Relaxed structures from a DFT study of these cases:
- bulk wurtzite AlN; stress-free
- bulk fcc Ag; stress-free
- a shorted capacitor of wurtzite AlN (0001) between Ag(111) electrodes; 8 cation planes thick, fcc Ag strained to fit the film, abrupt single-domain model

They can include metastable forms, forms that only their symmetry keeps from distorting, and reference structures, such as a clean host or a free molecule. Many lattices were held, and may come from another functional. Learned potentials proposed many of the starting structures, and made any amorphous part.

The film's bulk crystal (AlN), relaxed in r2SCAN+rVV10 with the lattice free:
{"group": "P6_3mc", "cell": {"a": 3.101, "c": 4.968}, "sites": [["Al", "2b", "1/3", "2/3", 0.5017], ["N", "2b", "1/3", "2/3", 0.8833]]}

An electrode's bulk crystal (Ag), relaxed in r2SCAN+rVV10 with the lattice free:
{"group": "Fm-3m", "cell": {"a": 4.084}, "sites": [["Ag", "4a", 0, 0, 0]]}

A periodic stack of film and electrode (45 Ag, 56 Al and 56 N atoms), relaxed in r2SCAN+rVV10 with its third lattice vector free:
157
Lattice="-1.5503 8.0558 0 -7.7517 2.6853 0 -2.6617 -0.1732 32.4592" pbc="T T T"
N -7.736 2.794 1.9
N -4.636 2.791 1.891
N -1.539 2.79 1.902
N -6.183 5.473 1.892
N -3.087 5.477 1.898
N -7.735 8.161 1.907
N -4.633 8.158 1.9
Al -1.535 1.001 2.466
Al -6.184 3.685 2.463
Al -3.088 3.687 2.464
Al -7.735 6.369 2.459
Al -4.636 6.369 2.465
Al -1.535 6.372 2.461
Al -6.185 9.056 2.461
N -1.535 0.999 4.373
N -6.185 3.684 4.372
N -3.086 3.685 4.372
N -7.735 6.368 4.37
N -4.636 6.37 4.373
N -9.288 9.056 4.371
N -6.184 9.057 4.371
Al -7.736 2.79 4.939
Al -4.635 2.79 4.941
Al -1.535 2.79 4.938
Al -6.186 5.474 4.94
Al -3.085 5.475 4.94
Al -7.736 8.16 4.935
Al -4.636 8.16 4.94
N -7.736 2.79 6.846
N -4.635 2.789 6.848
N -1.535 2.789 6.845
N -6.186 5.474 6.846
N -3.085 5.475 6.846
N -7.737 8.16 6.844
N -4.636 8.159 6.847
Al -1.535 0.999 7.412
Al -6.186 3.684 7.413
Al -3.084 3.685 7.412
Al -7.736 6.37 7.411
Al -4.636 6.369 7.412
Al -9.287 9.055 7.412
Al -6.186 9.054 7.411
N -1.535 0.999 9.318
N -6.186 3.684 9.319
N -3.085 3.684 9.319
N -7.736 6.369 9.318
N -4.635 6.369 9.319
N -9.286 9.055 9.319
N -6.186 9.054 9.318
Al -7.736 2.789 9.885
Al -4.636 2.789 9.884
Al -1.534 2.789 9.885
Al -6.186 5.475 9.885
Al -3.085 5.474 9.885
Al -7.736 8.159 9.885
Al -4.636 8.159 9.885
N -7.736 2.789 11.792
N -4.635 2.789 11.792
N -1.534 2.789 11.792
N -6.185 5.475 11.793
N -3.085 5.475 11.792
N -7.735 8.159 11.792
N -4.636 8.16 11.792
Al -1.535 0.998 12.359
Al -6.186 3.685 12.359
Al -3.085 3.684 12.358
Al -7.735 6.369 12.361
Al -4.635 6.37 12.361
Al -9.285 9.055 12.359
Al -6.185 9.055 12.361
N -1.536 0.998 14.268
N -6.185 3.686 14.267
N -3.084 3.684 14.265
N -7.736 6.369 14.271
N -4.635 6.371 14.272
N -9.285 9.055 14.266
N -6.186 9.055 14.27
Al -7.736 2.79 14.835
Al -4.635 2.792 14.834
Al -9.288 5.473 14.835
Al -6.185 5.474 14.839
Al -3.081 5.474 14.833
Al -7.737 8.16 14.838
Al -4.636 8.162 14.84
N -7.736 2.791 16.744
N -4.634 2.792 16.746
N -9.288 5.473 16.747
N -3.082 5.474 16.744
N -6.182 5.474 16.756
N -7.739 8.156 16.752
N -4.64 8.165 16.757
Al -7.738 6.362 17.342
Al -4.625 6.374 17.339
Al -6.198 9.062 17.349
Al -9.283 3.685 17.359
Al -6.185 3.68 17.358
Al -3.083 3.685 17.362
Al -9.287 9.059 17.359
Ag -4.6 3.371 19.772
Ag -7.2 4.276 19.826
Ag -9.765 5.166 19.777
Ag -10.285 7.846 19.769
Ag -8.199 9.645 19.806
Ag -10.801 10.513 19.812
Ag -5.128 6.045 19.934
Ag -7.699 6.971 19.934
Ag -5.614 8.739 19.935
Ag -6.157 3.038 22.327
Ag -8.75 3.933 22.319
Ag -9.776 9.298 22.313
Ag -3.577 2.144 22.375
Ag -4.089 4.819 22.355
Ag -6.678 5.722 22.406
Ag -9.267 6.616 22.357
Ag -4.607 7.51 22.41
Ag -7.192 8.411 22.423
Ag -2.546 0.913 24.843
Ag -7.715 2.7 24.78
Ag -3.062 3.596 24.834
Ag -5.643 4.491 24.828
Ag -8.234 5.39 24.822
Ag -3.58 6.278 24.828
Ag -8.752 8.074 24.838
Ag -5.128 1.808 24.866
Ag -6.162 7.18 24.901
Ag -7.242 4.169 27.24
Ag -6.723 1.494 27.302
Ag -9.321 2.371 27.275
Ag -4.647 3.268 27.32
Ag -9.821 5.06 27.299
Ag -5.187 5.949 27.334
Ag -7.765 6.869 27.313
Ag -10.346 7.753 27.314
Ag -4.14 0.583 27.385
Ag -7.817 2.711 29.672
Ag -5.687 4.39 29.722
Ag -8.23 5.405 29.691
Ag -10.812 6.271 29.727
Ag -3.682 6.26 29.73
Ag -8.816 8.12 29.748
Ag -5.171 1.763 29.811
Ag -10.337 3.608 29.783
Ag -6.217 7.139 29.829
N -4.198 0.831 31.895
N -8.849 3.509 31.868
N -5.746 3.516 31.893
N -10.399 6.199 31.929
N -7.294 6.199 31.88
N -4.194 6.2 31.927
N -8.845 8.878 31.911
Al -10.394 2.615 32.449
Al -7.296 2.617 32.434
Al -4.195 2.625 32.45
Al -8.849 5.3 32.436
Al -5.746 5.305 32.444
Al -7.301 7.987 32.449
Al -10.397 7.987 32.451
